Relaxed structures: KNb0.75Sb0.25O3/BaTiO3 on BaTiO3(001)

Each layer is strained to the substrate's lattice, and an alloy is one ordered cell. In a superlattice, the layers' middles were held while the interfaces relaxed.

A superlattice of the two layers (Ba11K13Nb10O72Sb3Ti11), relaxed in r2SCAN:
120
Lattice="5.649 0 0 0 5.649 0 0 0.0001 47.8623" pbc="T T T"
O 1.406 1.406 0.013
O 4.243 1.406 0.014
O 1.406 4.243 0.013
O 4.243 4.243 0.014
Ba 2.825 0 2.006
Ba 0 2.824 2.006
O 2.824 2.824 1.956
O 0 0 2.054
Ti 0 0 3.947
O 1.421 1.421 3.998
O 4.228 1.421 3.998
Ti 2.825 2.825 4.047
O 1.421 4.228 3.998
O 4.228 4.228 3.998
O 0 0 6.02
Ba 2.824 0 5.996
Ba 0 2.825 5.996
O 2.825 2.825 5.985
Ti 0 0 7.988
O 1.412 1.412 7.987
O 4.237 1.412 7.988
Ti 2.825 2.825 7.988
O 1.412 4.237 7.987
O 4.237 4.237 7.988
O 0 0 9.984
Ba 2.825 0 9.984
Ba 0 2.824 9.984
O 2.824 2.824 9.984
Ti 0 0 11.981
O 1.412 1.412 11.982
O 4.237 1.412 11.981
Ti 2.825 2.825 11.981
O 1.412 4.237 11.982
O 4.237 4.237 11.981
O 0 0 13.978
Ba 2.824 0 13.978
Ba 0 2.825 13.978
O 2.825 2.825 13.978
Ti 2.825 2.825 15.947
Ti 0 0 15.979
O 1.416 1.415 15.97
O 4.233 1.415 15.97
O 1.416 4.234 15.97
O 4.233 4.234 15.97
O 0 0 17.956
Ba 2.825 0 17.994
Ba 0 2.824 17.962
O 2.824 2.824 17.984
Ti 2.825 2.824 19.912
Ti 0 0 19.96
O 1.402 1.423 19.952
O 4.247 1.423 19.951
O 1.402 4.226 19.952
O 4.247 4.226 19.951
K 2.824 0 21.887
Ba 0 2.825 21.876
O 0 0 21.975
O 2.825 2.825 22.013
Nb 2.825 2.825 23.946
Nb 0 0 23.959
O 1.399 1.421 23.956
O 4.25 1.421 23.956
O 1.399 4.228 23.956
O 4.25 4.228 23.956
O 0 0 25.953
K 2.825 0 25.955
K 0 2.824 25.972
O 2.824 2.825 25.968
Nb 0 0 27.948
Sb 2.825 2.825 27.946
O 1.41 1.41 27.954
O 4.239 1.41 27.954
O 1.41 4.239 27.954
O 4.239 4.239 27.954
O 0 0 29.943
K 2.824 0 29.942
K 0 2.825 29.942
O 2.825 2.825 29.939
Nb 0 0 31.926
O 1.412 1.413 31.926
O 4.236 1.412 31.926
Nb 2.825 2.825 31.926
O 1.413 4.237 31.926
O 4.237 4.237 31.926
O 0 0 33.918
K 2.825 0 33.913
K 0 2.825 33.913
O 2.824 2.825 33.918
Nb 0 0 35.91
O 1.412 1.412 35.91
O 4.237 1.412 35.91
Sb 2.825 2.825 35.91
O 1.412 4.237 35.91
O 4.237 4.237 35.91
O 0 0 37.902
K 2.824 0 37.907
K 0 2.825 37.907
O 2.825 2.825 37.903
Nb 0 0 39.886
O 1.412 1.412 39.89
O 4.237 1.412 39.89
Nb 2.825 2.825 39.886
O 1.412 4.237 39.89
O 4.237 4.237 39.89
O 0 0 41.881
K 2.825 0 41.873
K 0 2.825 41.873
O 2.824 2.825 41.875
Nb 0 0 43.863
O 1.41 1.41 43.865
O 4.239 1.41 43.864
Sb 2.825 2.825 43.858
O 1.41 4.239 43.864
O 4.239 4.239 43.864
O 2.825 2.825 45.833
O 0 0 45.876
K 2.824 0 45.87
K 0 2.825 45.87
Ti 0 0 47.739
Nb 2.825 2.825 47.816
